Relaxed point defects in K2HgSiTe4 (I-42m)

Each is one defect in a periodic cell, named by the atoms that it adds and removes. Nearby atoms may have rearranged, and its site needn't be the most stable one. Unless it was free, the lattice is the bulk crystal's, which may come from another functional.

Te in place of one K atom (Hg6K11Si6Te25, charge -3), relaxed in r2SCAN+rVV10:
48
Lattice="-8.4915 -8.4915 0 -8.4915 8.4915 0 -4.2458 4.2458 -10.8199" pbc="T T T"
Hg -12.785 -4.039 -10.815
Si -8.466 8.288 -10.781
K -12.728 8.441 -10.805
Te -9.921 1.397 -9.451
Te -18.386 1.458 -9.399
Te -15.54 7.029 -9.165
Te -7.15 6.886 -9.018
Te -5.613 2.761 -8.805
Te -11.31 5.675 -8.806
Te -11.184 -2.962 -8.748
Te -14.146 2.874 -8.681
K -12.699 -0.027 -7.54
Hg -8.653 0.148 -7.251
K -8.591 4.072 -7.281
Si -4.205 4.173 -7.2
Si -12.77 4.356 -7.186
Hg -8.697 8.461 -7.239
K -12.585 8.566 -7.21
K -16.985 4.101 -7.098
Te -5.832 5.756 -6.032
Te -11.403 2.835 -5.626
Te -14.191 5.809 -5.623
Te -11.35 -5.596 -5.512
Te -7.028 1.487 -5.28
Te -15.595 1.321 -5.154
Te -9.808 -1.457 -5.148
Te -9.99 6.954 -5.135
K -12.755 -0.146 -3.758
Si -8.408 0.076 -3.663
K -4.248 0.17 -3.607
Hg -12.867 4.288 -3.593
K -8.311 4.262 -3.624
Si -8.546 8.404 -3.596
K -8.295 -4.258 -3.388
Hg -13.103 -3.599 -3.411
Te -9.964 1.47 -2.211
Te -9.894 -7.031 -2.104
Te -15.549 -1.42 -1.987
Te -7.026 -1.292 -2.04
Te -13.995 2.662 -1.556
Te -11.258 5.616 -1.585
Te -5.745 2.662 -1.452
Te -10.995 -3.071 -1.371
Te -8.711 -4.097 -0.073
K -12.504 -0.096 -0.025
Hg -8.615 0.012 -0.022
K -4.12 -0.034 -0.02
Si -12.643 4.15 -0.02

Te in place of one K atom (Hg6K11Si6Te25, charge +2, atomic moments summing to 0.6 μB), relaxed in r2SCAN+rVV10:
48
Lattice="-8.4915 -8.4915 0 -8.4915 8.4915 0 -4.2458 4.2458 -10.8199" pbc="T T T"
K -16.923 4.32 -10.818
K -12.773 8.506 -10.817
K -8.262 4.246 -10.746
Hg -12.886 4.767 -10.683
Te -15.099 -1.208 -9.54
Te -18.372 1.444 -9.428
Te -10.046 1.397 -9.388
Te -15.599 7.12 -9.148
Te -11.308 -2.827 -8.828
Te -5.605 2.77 -8.832
Te -14.09 2.974 -8.692
Te -11.142 5.698 -8.692
Si -12.667 -4.305 -7.288
K -12.643 0.036 -7.277
Hg -8.692 -0.035 -7.186
K -8.436 3.982 -7.154
K -17.016 4.303 -7.196
K -12.752 8.492 -7.212
Hg -17.376 0.408 -7.088
Si -12.597 4.287 -7.114
Te -5.638 5.624 -5.766
Te -14.153 5.695 -5.698
Te -2.783 2.76 -5.641
Te -11.283 2.821 -5.508
Te -9.778 6.942 -5.264
Te -15.478 1.325 -5.222
Te -9.954 -1.51 -5.107
Te -7.049 1.24 -5.052
Hg -4.728 3.786 -3.855
Si -8.378 8.351 -3.653
K -8.361 -4.363 -3.597
K -4.179 -0.244 -3.592
K -12.772 -0.004 -3.646
K -8.454 4.219 -3.59
Hg -12.871 4.251 -3.56
Si -8.577 -0.088 -3.533
Te -1.372 1.316 -2.205
Te -10.001 1.479 -2.109
Te -6.976 6.97 -1.984
Te -7.261 -1.48 -1.773
Te -11.197 -2.848 -1.626
Te -5.587 2.742 -1.467
Te -14.226 2.795 -1.527
Te -11.322 5.614 -1.538
Te -8.877 -3.57 -0.162
Hg -8.501 -8.408 -0.071
Si -12.61 -4.252 -0.03
Si -12.764 4.2 -0.01

Te in place of one K atom (Hg6K11Si6Te25, charge -2, atomic moments summing to 0.6 μB), relaxed in r2SCAN+rVV10:
48
Lattice="-8.4915 -8.4915 0 -8.4915 8.4915 0 -4.2458 4.2458 -10.8199" pbc="T T T"
K -16.834 4.23 -10.795
K -12.762 8.419 -10.795
Si -8.546 8.314 -10.687
Te -9.944 1.431 -9.436
Te -9.963 9.959 -9.323
Te -15.568 7.071 -9.152
Te -7.189 6.911 -9.021
Te -11.209 -2.906 -8.764
Te -5.617 2.795 -8.802
Te -11.293 5.671 -8.781
Te -14.178 2.912 -8.696
K -12.743 0.003 -7.59
Hg -8.69 0.156 -7.25
Si -12.679 -4.297 -7.217
K -8.56 4.117 -7.238
Si -12.763 4.344 -7.187
K -12.643 8.54 -7.227
Hg -8.694 8.484 -7.193
K -16.975 4.192 -7.111
Te -14.211 -2.761 -5.875
Te -11.298 -5.648 -5.571
Te -11.398 2.821 -5.636
Te -14.167 5.798 -5.627
Te -7.038 1.463 -5.264
Te -15.558 1.314 -5.177
Te -9.816 -1.454 -5.141
Te -9.947 6.923 -5.139
K -12.727 -0.108 -3.736
Si -8.403 0.055 -3.644
K -4.211 0.11 -3.639
K -8.348 4.241 -3.593
Hg -12.828 4.275 -3.595
Si -8.489 8.37 -3.615
K -8.255 -4.241 -3.475
Hg -12.894 -4.034 -3.545
Te -9.863 -7.065 -2.158
Te -9.944 1.438 -2.172
Te -15.516 -1.454 -1.974
Te -6.97 -1.269 -2.033
Te -11.26 5.632 -1.575
Te -14.051 2.723 -1.549
Te -5.714 2.719 -1.481
Te -11.146 -2.99 -1.319
Te -8.864 -4.073 -0.223
Hg -8.533 -8.29 -0.017
Hg -8.572 -0.01 -0.006
K -4.11 -0.018 -0.031
Si -12.672 4.189 -0.017

Te in place of one Hg atom (Hg5K12Si6Te25, charge +2), relaxed in r2SCAN+rVV10:
48
Lattice="-8.4915 -8.4915 0 -8.4915 8.4915 0 -4.2458 4.2458 -10.8199" pbc="T T T"
K -16.793 4.256 -10.808
Hg -12.784 4.293 -10.811
Te -4.312 4.279 -10.787
K -12.745 8.297 -10.806
Si -16.96 8.469 -10.775
Te -9.916 9.917 -9.368
Te -9.923 1.435 -9.292
Te -7.052 7.05 -9.277
Te -15.567 7.075 -9.15
Te -14.149 2.799 -8.766
Te -11.289 5.655 -8.764
Te -11.309 -2.811 -8.674
Te -5.678 2.805 -8.645
Hg -8.527 8.526 -7.28
K -12.724 0.062 -7.203
Hg -8.544 0.08 -7.183
K -16.937 4.19 -7.209
Si -12.719 4.224 -7.218
K -8.552 4.24 -7.202
K -12.667 8.438 -7.21
Si -12.722 -4.249 -7.064
Te -14.204 -2.767 -5.681
Te -14.153 5.672 -5.699
Te -11.29 -5.69 -5.589
Te -11.331 2.836 -5.574
Te -9.927 -1.457 -5.183
Te -15.539 1.418 -5.205
Te -7.023 1.431 -5.157
Te -9.911 7.034 -5.217
Si -8.489 8.477 -3.739
K -8.379 -4.19 -3.632
K -4.292 -0.126 -3.626
K -12.705 0.047 -3.611
Si -8.474 -0.026 -3.636
K -8.535 4.21 -3.611
Hg -12.794 4.303 -3.567
Hg -4.34 4.339 -3.599
Te -9.934 -7.042 -2.224
Te -9.901 1.421 -2.112
Te -7.084 -1.415 -2.002
Te -7.086 7.084 -2.042
Te -11.291 -2.829 -1.612
Te -5.658 2.8 -1.612
Te -14.155 2.796 -1.5
Te -11.279 5.659 -1.498
Si -4.219 4.22 -0.065
K -8.489 -4.112 -0.021
K -4.361 -0.006 -0.02

Te in place of one Hg atom (Hg5K12Si6Te25, charge +1, atomic moments summing to 0.6 μB), relaxed in r2SCAN+rVV10:
48
Lattice="-8.4915 -8.4915 0 -8.4915 8.4915 0 -4.2458 4.2458 -10.8199" pbc="T T T"
K -12.736 0.037 -10.811
Si -8.479 -0.01 -10.791
K -8.506 4.246 -10.804
Te -4.519 4.469 -10.662
Te -9.938 9.938 -9.378
Te -9.929 1.45 -9.293
Te -15.556 -1.42 -9.222
Te -15.57 7.076 -9.181
Te -14.135 2.813 -8.79
Te -11.296 5.638 -8.785
Te -11.279 -2.801 -8.649
Te -5.703 2.739 -8.592
Hg -8.579 8.578 -7.272
K -12.734 0.049 -7.194
Hg -8.555 0.075 -7.19
K -16.94 4.16 -7.229
Si -12.716 4.222 -7.214
K -8.536 4.247 -7.183
K -12.621 8.439 -7.216
Si -4.247 4.238 -7.071
Te -14.168 5.69 -5.724
Te -11.289 -5.679 -5.601
Te -14.193 -2.777 -5.629
Te -11.321 2.825 -5.587
Te -9.911 -1.454 -5.168
Te -15.529 1.418 -5.229
Te -7.032 1.413 -5.159
Te -9.905 7.036 -5.229
Si -16.894 -0.087 -3.729
K -8.372 -4.202 -3.622
K -4.272 -0.121 -3.61
K -12.724 0.01 -3.619
Si -8.475 -0.019 -3.616
K -8.503 4.222 -3.619
Hg -12.805 4.315 -3.6
Hg -4.322 4.314 -3.58
Te -9.885 -7.071 -2.271
Te -7.021 7.009 -2.152
Te -9.933 1.443 -2.125
Te -7.077 -1.409 -1.99
Te -11.269 -2.854 -1.576
Te -5.634 2.777 -1.575
Te -14.152 2.814 -1.532
Te -11.291 5.655 -1.528
Si -12.709 -4.272 -0.03
K -12.634 0.002 -0.036
Hg -8.569 0.082 -0.015
K -8.493 4.131 -0.026

Te in place of one Si atom (Hg6K12Si5Te25, charge +2), relaxed in r2SCAN+rVV10:
48
Lattice="-8.4915 -8.4915 0 -8.4915 8.4915 0 -4.2458 4.2458 -10.8199" pbc="T T T"
K -12.811 0.113 -10.81
K -16.797 4.272 -10.78
K -12.723 8.18 -10.772
Hg -12.824 4.357 -10.749
Si -8.468 0.002 -10.611
Te -5.972 2.602 -9.591
Te -15.579 -1.389 -9.281
Te -10.005 9.999 -9.343
Te -9.975 1.466 -9.215
Te -11.286 -2.74 -9.033
Te -15.609 7.045 -9.043
Te -14.156 2.836 -8.728
Te -11.28 5.687 -8.706
Hg -17.052 0.072 -7.327
Te -4.156 4.093 -7.263
K -8.372 4.18 -7.282
K -12.664 0.027 -7.218
K -17.122 4.191 -7.155
Si -12.715 4.258 -7.203
K -12.72 8.654 -7.205
Hg -8.573 0.14 -7.087
Te -14.205 5.714 -5.728
Te -14.132 -2.756 -5.629
Te -11.292 2.882 -5.555
Te -15.458 1.4 -5.298
Te -9.851 6.997 -5.312
Te -9.895 -1.429 -5.095
Te -6.995 1.429 -5.078
Te -11.01 -5.934 -4.907
Si -16.944 -0.011 -3.826
Hg -13.227 3.912 -3.786
Hg -12.726 -4.134 -3.55
K -8.31 -4.142 -3.553
K -4.27 -0.336 -3.587
K -12.671 0.045 -3.583
K -8.531 4.249 -3.582
Si -8.459 -0.001 -3.547
Te -1.503 1.482 -2.43
Te -15.525 -1.397 -2.238
Te -9.919 1.468 -2.073
Te -7.09 -1.391 -1.896
Te -5.687 2.887 -1.595
Te -11.31 -2.749 -1.514
Te -14.106 2.87 -1.413
Te -11.213 5.734 -1.218
Hg -16.689 -0.23 -0.065
Si -12.764 -4.202 -0.027
K -4.465 0.134 -0.024

Te in place of one Si atom (Hg6K12Si5Te25, charge +1, atomic moments summing to 0.6 μB), relaxed in r2SCAN+rVV10:
48
Lattice="-8.4915 -8.4915 0 -8.4915 8.4915 0 -4.2458 4.2458 -10.8199" pbc="T T T"
K -12.831 0.175 -10.803
K -16.719 4.237 -10.79
K -8.659 4.349 -10.816
K -12.719 8.216 -10.786
Hg -12.829 4.346 -10.706
Si -8.482 -0.01 -10.568
Te -11.12 -2.592 -9.433
Te -18.48 1.503 -9.382
Te -5.887 2.62 -9.448
Te -15.572 -1.405 -9.286
Te -9.966 1.482 -9.164
Te -15.567 7.071 -9.004
Te -14.159 2.814 -8.677
Te -11.298 5.664 -8.674
Te -12.589 -4.375 -7.346
Hg -17.066 0.091 -7.341
K -8.405 4.118 -7.255
K -12.615 -0.081 -7.248
K -17.154 4.245 -7.198
K -12.737 8.663 -7.21
Hg -8.591 0.11 -7.05
Si -12.733 4.242 -7.132
Te -14.214 5.727 -5.697
Te -5.675 5.674 -5.661
Te -11.328 2.834 -5.531
Te -15.463 1.371 -5.319
Te -9.862 6.971 -5.342
Te -2.597 2.581 -5.054
Te -9.919 -1.453 -5.049
Te -7.025 1.417 -5.041
Si -8.451 8.438 -3.841
Hg -12.774 -4.189 -3.587
K -8.235 -4.212 -3.57
K -4.276 -0.3 -3.578
K -12.735 0.069 -3.575
K -8.577 4.24 -3.585
Si -8.478 -0.015 -3.513
Hg -12.893 4.296 -3.536
Te -1.477 1.455 -2.439
Te -7.068 7.05 -2.23
Te -9.938 1.452 -2.039
Te -7.095 -1.398 -1.873
Te -11.32 -2.795 -1.571
Te -5.687 2.843 -1.584
Te -14.144 2.817 -1.31
Te -11.281 5.665 -1.263
Hg -16.929 -0.032 -0.183
Si -12.751 -4.227 -0.041

K in place of one Te atom (Hg6K13Si6Te23, charge +1), relaxed in r2SCAN+rVV10:
48
Lattice="-8.4915 -8.4915 0 -8.4915 8.4915 0 -4.2458 4.2458 -10.8199" pbc="T T T"
Si -16.913 0.029 -10.817
K -8.52 4.216 -10.739
K -12.783 8.408 -10.704
K -11.104 -2.572 -9.638
Te -10.045 1.318 -9.318
Te -18.368 1.508 -9.314
Te -15.48 -1.382 -9.192
Te -15.702 6.972 -9.189
Te -14.122 2.845 -8.772
Te -11.27 5.655 -8.773
Te -5.546 2.828 -8.523
Hg -17.021 0.068 -7.196
Hg -8.573 0.083 -7.183
Si -12.701 4.244 -7.211
K -8.441 4.257 -7.169
K -12.585 8.479 -7.159
Si -12.386 -4.119 -7.13
K -12.791 0.073 -7.112
K -17.046 4.055 -7.102
Te -14.2 5.71 -5.76
Te -14.118 -2.808 -5.667
Te -11.285 2.856 -5.59
Te -2.826 2.709 -5.41
Te -9.934 -1.478 -5.178
Te -7.058 1.387 -5.186
Te -15.526 1.42 -5.12
Te -9.829 7.038 -5.12
Hg -12.749 4.42 -3.685
K -8.464 -4.249 -3.599
K -12.749 -0.086 -3.62
K -4.263 -0.066 -3.584
Si -16.933 -0.001 -3.561
Si -8.495 -0.032 -3.643
Hg -4.492 4.143 -3.6
K -8.307 4.292 -3.556
Te -9.915 1.489 -2.178
Te -1.464 1.448 -2.082
Te -7.082 -1.397 -2.012
Te -15.547 -1.34 -1.86
Te -11.342 -2.882 -1.689
Te -14.108 2.829 -1.674
Te -11.3 5.633 -1.512
Te -5.684 2.796 -1.401
Hg -0.766 -0.489 -0.182
K -12.334 -0.09 -0.155
K -8.623 -3.955 -0.129
Hg -8.54 0.153 -0.033
Si -12.762 4.193 -0.007

K in place of one Te atom (Hg6K13Si6Te23, charge +3), relaxed in r2SCAN+rVV10:
48
Lattice="-8.4915 -8.4915 0 -8.4915 8.4915 0 -4.2458 4.2458 -10.8199" pbc="T T T"
K -8.504 4.349 -10.783
Si -8.43 0.004 -10.703
K -12.681 8.338 -10.739
K -11.881 -3.341 -9.645
Te -18.311 1.537 -9.322
Te -9.941 1.498 -9.317
Te -15.435 -1.318 -9.206
Te -15.605 7.027 -9.1
Te -14.042 2.894 -8.774
Te -11.218 5.727 -8.775
Te -5.843 2.621 -8.703
Hg -8.695 0.062 -7.252
Hg -17.018 0.068 -7.197
K -16.897 4.139 -7.166
Si -12.645 4.326 -7.208
K -8.549 4.378 -7.199
K -12.515 8.453 -7.202
K -12.671 0.175 -7.149
Si -5.071 3.404 -6.447
Te -14.146 -2.756 -5.773
Te -14.167 5.779 -5.75
Te -2.839 2.799 -5.587
Te -11.261 2.949 -5.542
Te -6.943 1.533 -5.43
Te -15.462 1.46 -5.146
Te -9.792 7.131 -5.068
Te -9.726 -1.269 -5.045
Hg -13.193 4.049 -3.765
K -8.4 -4.176 -3.576
Hg -12.771 -3.999 -3.567
K -12.635 0.12 -3.554
K -4.139 0.096 -3.598
K -8.274 4.365 -3.592
Si -16.846 0.079 -3.536
Si -8.286 0.154 -3.511
Te -9.775 1.602 -2.109
Te -9.814 -6.997 -1.984
Te -6.908 -1.312 -1.991
Te -15.451 -1.328 -1.87
Te -11.352 5.488 -1.668
Te -11.197 -2.732 -1.641
Te -5.543 2.915 -1.556
Te -14.094 2.818 -1.423
Hg -9.555 7.408 -0.708
K -8.493 -3.915 -0.079
K -12.306 0.018 -0.067
Si -12.589 -4.147 -0.024
Hg -8.439 0.129 -0.003

K in place of one Te atom (Hg6K13Si6Te23, charge -1), loosely relaxed in r2SCAN+rVV10:
48
Lattice="-8.4915 -8.4915 0 -8.4915 8.4915 0 -4.2458 4.2458 -10.8199" pbc="T T T"
Si -16.991 0.025 -10.77
K -12.805 8.622 -10.756
K -8.185 4.218 -10.749
Hg -12.848 -3.51 -10.31
Te -10.045 1.407 -9.476
Te -18.429 1.516 -9.267
Te -15.647 7.043 -9.239
Te -15.591 -1.347 -9.117
Te -14.145 2.845 -8.901
Te -11.273 5.623 -8.861
K -10.499 -2.046 -8.773
Te -5.702 2.629 -8.54
Si -12.408 -4.357 -7.351
Hg -8.602 0.353 -7.264
Si -12.725 4.219 -7.308
K -8.445 4.308 -7.165
K -12.516 8.438 -7.181
K -12.988 0.142 -7.135
K -17.009 3.872 -7.085
Hg -8.656 8.591 -7.096
Te -14.033 -2.865 -5.812
Te -14.225 5.672 -5.838
Te -11.329 2.826 -5.674
Te -2.814 2.613 -5.356
Te -9.916 -1.482 -5.287
Te -6.967 1.363 -5.282
Te -9.871 6.97 -5.066
Te -15.565 1.363 -5.032
Si -8.48 -0.045 -3.729
Hg -12.842 4.332 -3.705
K -8.574 -4.268 -3.623
K -12.799 -0.302 -3.642
K -4.298 -0.118 -3.581
Hg -4.398 4.185 -3.646
K -8.183 4.272 -3.583
Si -8.506 8.429 -3.427
Te -9.973 1.456 -2.279
Te -1.577 1.467 -2.189
Te -7.135 -1.453 -2.045
Te -7.093 7.077 -1.882
Te -11.349 -2.879 -1.58
Te -14.166 2.748 -1.621
Te -11.311 5.605 -1.646
Te -5.689 2.788 -1.421
K -8.645 -4.365 -0.163
K -12.563 -0.049 -0.172
Hg -8.569 0.198 -0.138
Si -12.736 4.193 -0.108

K in place of one Te atom (Hg6K13Si6Te23, charge +2, atomic moments summing to 0.5 μB), relaxed in r2SCAN+rVV10:
48
Lattice="-8.4915 -8.4915 0 -8.4915 8.4915 0 -4.2458 4.2458 -10.8199" pbc="T T T"
K -8.544 4.301 -10.764
Hg -12.713 4.38 -10.796
Si -8.428 -0.007 -10.675
K -12.707 8.297 -10.723
K -11.798 -3.137 -10.075
Te -18.346 1.527 -9.336
Te -15.446 -1.338 -9.214
Te -9.912 1.449 -9.239
Te -15.602 7.031 -9.067
Te -14.084 2.877 -8.717
Te -11.224 5.695 -8.726
Te -5.642 2.784 -8.631
Hg -17.003 0.097 -7.221
Si -12.664 4.291 -7.175
K -8.458 4.251 -7.155
K -12.6 8.51 -7.155
K -12.642 0.121 -7.142
Hg -8.548 0.121 -7.095
K -17.013 4.172 -7.144
Si -4.179 4.167 -7.065
Te -14.116 -2.727 -5.753
Te -14.194 5.752 -5.734
Te -2.808 2.777 -5.486
Te -11.28 2.901 -5.523
Te -9.889 -1.422 -5.091
Te -15.494 1.445 -5.143
Te -6.994 1.433 -5.121
Te -9.81 7.079 -5.142
Hg -13.126 4.12 -3.722
K -8.44 -4.229 -3.56
K -4.203 -0.058 -3.577
Si -16.905 0.031 -3.584
K -12.708 0.035 -3.568
Si -8.43 0.016 -3.575
K -8.356 4.294 -3.563
Hg -4.403 4.35 -3.604
Te -9.908 -7.06 -2.056
Te -9.864 1.5 -2.101
Te -7.012 -1.372 -1.97
Te -15.523 -1.359 -1.913
Te -11.268 -2.801 -1.675
Te -11.356 5.491 -1.64
Te -5.592 2.856 -1.514
Te -14.089 2.831 -1.428
Hg -9.579 7.429 -0.575
Si -12.624 -4.177 -0.026
K -8.534 -3.847 -0.041
K -12.286 -0.022 -0.05

K in place of one Hg atom (Hg5K13Si6Te24, charge -1), relaxed in r2SCAN+rVV10:
48
Lattice="-8.4915 -8.4915 0 -8.4915 8.4915 0 -4.2458 4.2458 -10.8199" pbc="T T T"
K -12.763 -4.209 -10.808
K -12.735 -0.066 -10.818
K -8.416 4.244 -10.816
Si -16.971 8.477 -10.818
Te -18.41 1.433 -9.331
Te -9.933 1.446 -9.327
Te -15.543 -1.436 -9.205
Te -15.57 7.078 -9.206
Te -14.137 2.802 -8.786
Te -11.294 5.647 -8.781
Te -11.174 -2.712 -8.474
Te -5.778 2.693 -8.477
Si -12.733 -4.246 -7.194
K -12.748 0.011 -7.181
Hg -17.038 0.057 -7.216
Hg -8.571 0.069 -7.195
K -16.983 4.131 -7.186
Si -12.717 4.222 -7.225
K -8.505 4.269 -7.174
K -12.625 8.493 -7.187
Te -14.183 5.693 -5.752
Te -14.178 -2.793 -5.66
Te -11.319 2.822 -5.604
Te -2.837 2.836 -5.586
Te -15.528 1.415 -5.206
Te -9.912 7.037 -5.213
Te -9.878 -1.435 -5.135
Te -7.056 1.39 -5.146
K -8.436 -4.219 -3.637
K -4.28 -0.056 -3.641
K -12.716 -0.017 -3.644
Si -8.472 -0.013 -3.571
K -8.472 4.224 -3.648
Hg -12.817 4.32 -3.629
Hg -4.303 4.298 -3.615
Si -8.482 8.475 -3.638
Te -1.534 1.528 -2.389
Te -6.97 6.963 -2.303
Te -9.942 1.46 -2.087
Te -7.066 -1.422 -1.947
Te -14.146 2.812 -1.576
Te -11.307 5.65 -1.576
Te -11.285 -2.845 -1.54
Te -5.651 2.794 -1.542
K -12.739 0.019 -0.009
Hg -8.567 0.077 -0.001
Si -4.216 4.213 -0.002
K -8.514 4.256 -0.003

Hg in place of one Te atom (Hg7K12Si6Te23, charge +2), relaxed in r2SCAN+rVV10:
48
Lattice="-8.4915 -8.4915 0 -8.4915 8.4915 0 -4.2458 4.2458 -10.8199" pbc="T T T"
K -8.592 4.272 -10.799
Hg -12.756 4.378 -10.786
K -12.733 8.342 -10.794
Si -8.662 -0.204 -10.471
Te -18.378 1.515 -9.436
Te -15.505 -1.38 -9.303
Hg -11.358 -3.011 -9.21
Te -9.993 1.44 -9.112
Te -15.545 7.049 -8.973
Te -5.621 2.817 -8.781
Te -14.099 2.834 -8.713
Te -11.256 5.685 -8.742
Si -12.598 -4.218 -7.321
Hg -17 0.105 -7.346
K -12.637 0.058 -7.203
K -16.976 4.203 -7.171
K -8.466 4.211 -7.205
Si -12.677 4.255 -7.195
K -12.64 8.53 -7.228
Hg -8.588 0.063 -7.03
Te -14.082 -2.735 -5.911
Te -11.287 -5.641 -5.702
Te -14.151 5.727 -5.713
Te -11.299 2.842 -5.544
Te -15.509 1.4 -5.256
Te -9.859 7.043 -5.275
Te -7.034 1.431 -5.102
Te -9.909 -1.481 -5.035
Hg -12.416 4.705 -3.759
Si -16.959 -0.005 -3.732
Hg -4.413 4.307 -3.74
K -8.243 -4.279 -3.551
K -4.265 -0.054 -3.643
K -12.767 0.047 -3.551
Si -8.461 -0.005 -3.551
K -8.425 4.287 -3.605
Te -1.489 1.464 -2.275
Te -9.903 1.493 -2.089
Te -15.589 -1.392 -2.049
Te -7.04 -1.387 -1.942
Te -11.293 -2.855 -1.771
Te -5.634 2.838 -1.63
Te -11.528 5.414 -1.304
Te -14.506 2.404 -0.778
Hg -9.172 8.087 -0.383
Si -12.668 -4.212 -0.126
K -8.615 -3.92 -0.012
K -12.235 -0.102 -0.004

Hg in place of one Te atom (Hg7K12Si6Te23, charge +1, atomic moments summing to 0.5 μB), loosely relaxed in r2SCAN+rVV10:
48
Lattice="-8.4915 -8.4915 0 -8.4915 8.4915 0 -4.2458 4.2458 -10.8199" pbc="T T T"
K -8.573 4.255 -10.782
Hg -12.868 4.383 -10.786
Si -16.977 8.435 -10.764
K -12.757 8.368 -10.764
Te -18.415 1.501 -9.365
Te -9.979 1.412 -9.316
Hg -11.292 -2.872 -9.226
Te -15.526 -1.396 -9.2
Te -15.614 7.055 -9.101
Te -14.141 2.798 -8.759
Te -5.531 2.822 -8.699
Te -11.26 5.62 -8.745
K -12.665 0.069 -7.232
Hg -17.093 0.154 -7.233
Hg -8.634 0.152 -7.154
K -17.055 4.206 -7.216
Si -12.693 4.195 -7.197
K -8.475 4.164 -7.158
K -12.637 8.459 -7.171
Si -12.569 -4.331 -7.078
Te -14.097 -2.762 -5.797
Te -14.18 5.677 -5.76
Te -11.309 2.838 -5.526
Te -2.805 2.73 -5.429
Te -15.499 1.403 -5.218
Te -9.839 7.025 -5.205
Te -9.875 -1.474 -5.129
Te -7.008 1.371 -5.14
Si -16.929 -0.007 -3.666
K -8.323 -4.216 -3.632
K -4.261 -0.162 -3.605
K -12.731 -0.05 -3.623
Si -8.434 -0.054 -3.58
K -8.404 4.279 -3.58
Hg -12.859 4.36 -3.575
Hg -4.406 4.405 -3.589
Te -1.493 1.482 -2.261
Te -9.894 1.456 -2.146
Te -15.558 -1.351 -1.959
Te -7.063 -1.414 -1.917
Te -11.269 -2.825 -1.613
Te -14.131 2.778 -1.531
Te -5.618 2.835 -1.549
Te -11.299 5.619 -1.489
Hg -0.533 -0.15 -0.203
K -8.544 -4.17 -0.094
K -12.562 0.01 -0.08
Si -12.664 -4.228 -0.009

Hg in place of one K atom (Hg7K11Si6Te24, charge +1), relaxed in r2SCAN+rVV10:
48
Lattice="-8.4915 -8.4915 0 -8.4915 8.4915 0 -4.2458 4.2458 -10.8199" pbc="T T T"
Hg -12.848 4.264 -10.776
K -8.486 4.343 -10.772
K -12.752 8.266 -10.808
Si -8.63 0.042 -10.652
Te -15.192 -1.231 -9.469
Te -18.337 1.387 -9.495
Te -10.076 1.541 -9.258
Te -15.674 7.126 -9.132
Te -11.261 -3.028 -8.802
Te -5.735 2.745 -8.776
Te -14.197 2.87 -8.714
Te -11.321 5.688 -8.711
K -12.605 0.025 -7.386
K -8.561 4.147 -7.182
Si -4.259 4.157 -7.239
Si -12.786 4.281 -7.171
K -12.8 8.501 -7.207
Hg -8.677 0.203 -7.149
Hg -17.416 0.509 -7.082
K -17.009 4.281 -7.134
Te -14.194 -2.782 -5.848
Te -14.24 5.754 -5.667
Te -2.863 2.794 -5.612
Te -11.423 2.852 -5.518
Te -9.846 7.003 -5.25
Te -15.522 1.389 -5.176
Te -9.891 -1.408 -5.118
Te -7.072 1.458 -5.124
Hg -12.824 -4.003 -3.686
K -12.72 0.002 -3.672
Si -8.427 8.394 -3.665
Si -8.479 0.025 -3.552
K -4.293 -0.048 -3.618
K -8.483 4.238 -3.594
Hg -12.675 4.601 -3.633
K -8.49 -4.208 -3.443
Te -1.457 1.263 -2.167
Te -15.46 -1.492 -2.082
Te -9.963 1.488 -2.077
Te -7.079 -1.352 -1.929
Te -11.207 -2.747 -1.71
Te -5.539 2.821 -1.643
Te -14.411 2.959 -1.391
Te -11.381 5.612 -1.422
Si -12.543 -4.226 -0.193
Hg -8.472 -5.6 -0.059
Hg -8.567 8.066 -0.069
K -12.627 0.06 -0.034

Hg in place of one K atom (Hg7K11Si6Te24, charge +2, atomic moments summing to 0.6 μB), relaxed in r2SCAN+rVV10:
48
Lattice="-8.4915 -8.4915 0 -8.4915 8.4915 0 -4.2458 4.2458 -10.8199" pbc="T T T"
Hg -12.865 4.255 -10.797
K -8.452 4.343 -10.759
K -12.75 8.234 -10.807
Si -8.626 0.033 -10.658
Te -15.142 -1.19 -9.491
Te -9.854 9.856 -9.504
Te -10.068 1.534 -9.263
Te -15.677 7.121 -9.129
Te -11.257 -3.026 -8.795
Te -5.755 2.747 -8.77
Te -14.184 2.88 -8.723
Te -11.329 5.658 -8.687
K -12.553 0.02 -7.379
K -8.568 4.124 -7.162
Si -4.275 4.173 -7.247
K -12.804 8.501 -7.213
Hg -8.682 0.209 -7.147
Hg -17.466 0.553 -7.055
K -17.009 4.286 -7.137
Si -12.779 4.262 -7.129
Te -14.209 -2.764 -5.857
Te -14.247 5.751 -5.664
Te -2.877 2.811 -5.626
Te -11.419 2.847 -5.486
Te -15.53 1.403 -5.182
Te -9.87 7.019 -5.232
Te -9.884 -1.407 -5.121
Te -7.064 1.461 -5.125
Hg -12.851 -3.977 -3.687
K -12.717 0.007 -3.668
Si -8.422 8.411 -3.664
K -4.304 -0.061 -3.617
Si -8.481 0.035 -3.559
K -8.477 4.245 -3.58
Hg -12.684 4.623 -3.625
K -8.488 -4.194 -3.443
Te -1.479 1.286 -2.191
Te -15.455 -1.476 -2.085
Te -9.964 1.487 -2.07
Te -7.073 -1.332 -1.923
Te -11.208 -2.727 -1.725
Te -5.521 2.815 -1.645
Te -14.394 2.955 -1.417
Te -11.371 5.604 -1.417
Si -12.527 -4.218 -0.211
Hg -8.436 -5.683 -0.083
Hg -8.594 7.973 -0.077
K -12.643 0.058 -0.036
